Relaxed surfaces of B6N5O7H11 (P21)

Miller indices refer to the conventional cell with roughly a = 15.1 Å, b = 9.1 Å, c = 3.7 Å, beta = 106.0°. A slab's termination, or an adsorbate's site, needn't be the most stable one. Unless it was free, the lattice is the bulk crystal's, which may come from another functional.

A (10-1) slab (36 B, 66 H, 30 N and 42 O atoms), relaxed in r2SCAN+rVV10:
174
Lattice="9.0644 0 0 0 14.4801 0 0 0 23.8719" pbc="T T F"
H 7.411 9.001 6.521
O 5.173 3.448 6.559
O 7.74 9.903 6.644
H 0.313 11.907 6.76
B 5.004 2.195 6.926
H 7.428 6.344 6.949
O 7.708 7.272 7.038
B 9.044 9.853 7.104
N 0.712 11.057 7.115
N 4.936 0.952 7.169
H 4.977 4.15 7.2
H 7.449 3.817 7.427
O 7.743 4.744 7.499
H 1.649 11.155 7.462
B 8.999 7.327 7.552
N 0.557 8.607 7.573
B 4.323 14.262 7.642
H 6.012 10.57 7.663
O 4.967 13.034 7.694
H 1.503 8.664 7.925
B 9.027 4.818 8.027
N 0.562 6.114 8.031
H 7.389 1.336 8.064
O 7.725 2.259 8.057
N 5.119 10.604 8.15
O 3.003 14.265 8.084
H 2.575 0.643 8.174
H 6.085 7.986 8.156
B 4.458 11.871 8.236
H 1.491 6.212 8.418
N 0.581 3.61 8.528
B 9.006 2.334 8.567
N 5.163 8.069 8.571
B 4.544 9.372 8.623
H 6.103 5.462 8.732
H 2.801 12.761 8.784
O 7.721 14.339 8.764
H 1.498 3.69 8.948
O 3.236 11.89 8.895
H 7.396 13.411 8.863
N 5.134 5.54 9.023
B 4.534 6.865 9.031
O 0.573 1.208 9.08
O 3.268 9.391 9.18
H 2.919 10.304 9.233
B 9.004 14.457 9.244
H 6.1 2.983 9.416
O 3.238 6.916 9.527
H 7.4 11.052 9.538
O 7.748 11.961 9.499
H 2.936 7.85 9.578
B 4.53 4.388 9.658
N 5.157 3.099 9.768
N 0.581 13.352 9.881
B 9.032 12.045 9.988
H 6.055 0.48 10.081
O 3.228 4.474 10.123
H 2.917 5.404 10.092
H 7.429 8.595 10.17
O 7.726 9.525 10.215
B 4.522 1.935 10.344
H 1.495 13.508 10.286
N 5.139 0.641 10.482
B 9.043 9.596 10.65
N 0.594 10.892 10.582
H 2.867 2.925 10.728
H 7.463 6.109 10.673
O 7.764 7.039 10.698
O 3.218 2.018 10.784
H 1.526 11.004 10.955
H 7.454 3.635 11.146
N 0.619 8.404 11.145
B 4.484 13.998 11.079
O 7.779 4.557 11.164
B 0.007 7.105 11.168
O 5.122 12.779 11.224
H 6.084 10.304 11.323
H 2.841 0.535 11.429
O 7.8 2.053 11.546
H 1.565 8.498 11.494
O 3.172 14.092 11.503
B 0.02 4.608 11.65
N 0.639 5.902 11.643
H 7.424 1.154 11.655
H 6.104 7.777 11.845
N 5.17 10.373 11.755
B 4.531 11.649 11.757
H 1.572 5.99 12.027
B -0.001 2.118 12.115
N 0.637 3.395 12.117
N 5.171 7.866 12.229
B 4.552 9.16 12.222
H 2.892 12.614 12.217
O 3.267 11.715 12.326
H 6.097 5.27 12.378
H 7.373 13.233 12.443
O 7.705 14.156 12.369
H 1.552 3.464 12.549
O 0.59 0.989 12.648
N 5.152 5.364 12.727
B 4.54 6.663 12.704
O 3.247 9.211 12.708
H 2.922 10.133 12.726
B 9.016 14.25 12.793
H 6.059 2.764 12.917
H 7.4 10.843 13.144
O 7.75 11.75 13.088
B 4.511 4.172 13.222
O 3.231 6.729 13.174
H 2.93 7.659 13.199
N 5.126 2.876 13.29
N 0.607 13.127 13.39
B 9.054 11.833 13.528
H 6.027 0.26 13.586
O 3.193 4.243 13.657
H 2.897 5.173 13.702
O 7.76 9.294 13.749
H 7.449 8.364 13.78
H 1.523 13.288 13.791
B 4.5 1.722 13.884
N 5.113 0.415 13.991
N 0.625 10.669 14.104
B 9.062 9.38 14.214
H 2.868 2.716 14.334
H 7.468 5.917 14.294
O 7.77 6.852 14.345
O 3.216 1.807 14.372
H 1.568 10.785 14.456
H 7.451 3.464 14.639
B 4.472 13.791 14.628
O 7.8 4.377 14.692
B 0.001 6.903 14.841
N 0.601 8.228 14.849
O 5.105 12.559 14.792
H 6.03 10.078 14.924
H 2.863 0.357 15.009
O 7.768 1.878 14.977
H 7.333 1.006 15.088
H 1.57 8.305 15.14
O 3.189 13.909 15.108
B 0.012 4.395 15.249
N 0.631 5.698 15.301
N 5.113 10.158 15.344
B 4.474 11.434 15.305
H 6.024 7.556 15.454
B 8.99 1.897 15.636
N 0.587 3.163 15.722
H 1.552 5.782 15.716
H 7.107 13.125 15.698
N 5.094 7.654 15.841
B 4.495 8.95 15.845
O 3.192 11.509 15.815
H 2.857 12.432 15.808
O 7.535 13.983 15.788
H 6.035 5.104 15.947
O 0.435 0.733 16.178
H 1.479 3.198 16.209
B 8.856 13.986 16.23
N 5.09 5.161 16.299
B 4.467 6.441 16.32
H 6.181 2.613 16.41
O 3.211 9.024 16.373
H 2.917 9.951 16.445
H 0.445 9.617 16.672
N 0.404 12.816 16.703
N 5.245 2.711 16.757
B 4.511 3.915 16.768
O 3.175 6.496 16.834
H 2.896 7.424 16.923
B 0.472 11.572 16.946
H 4.845 1.86 17.112
O 3.208 3.864 17.228
O 0.64 10.32 17.313
H 2.878 4.767 17.351
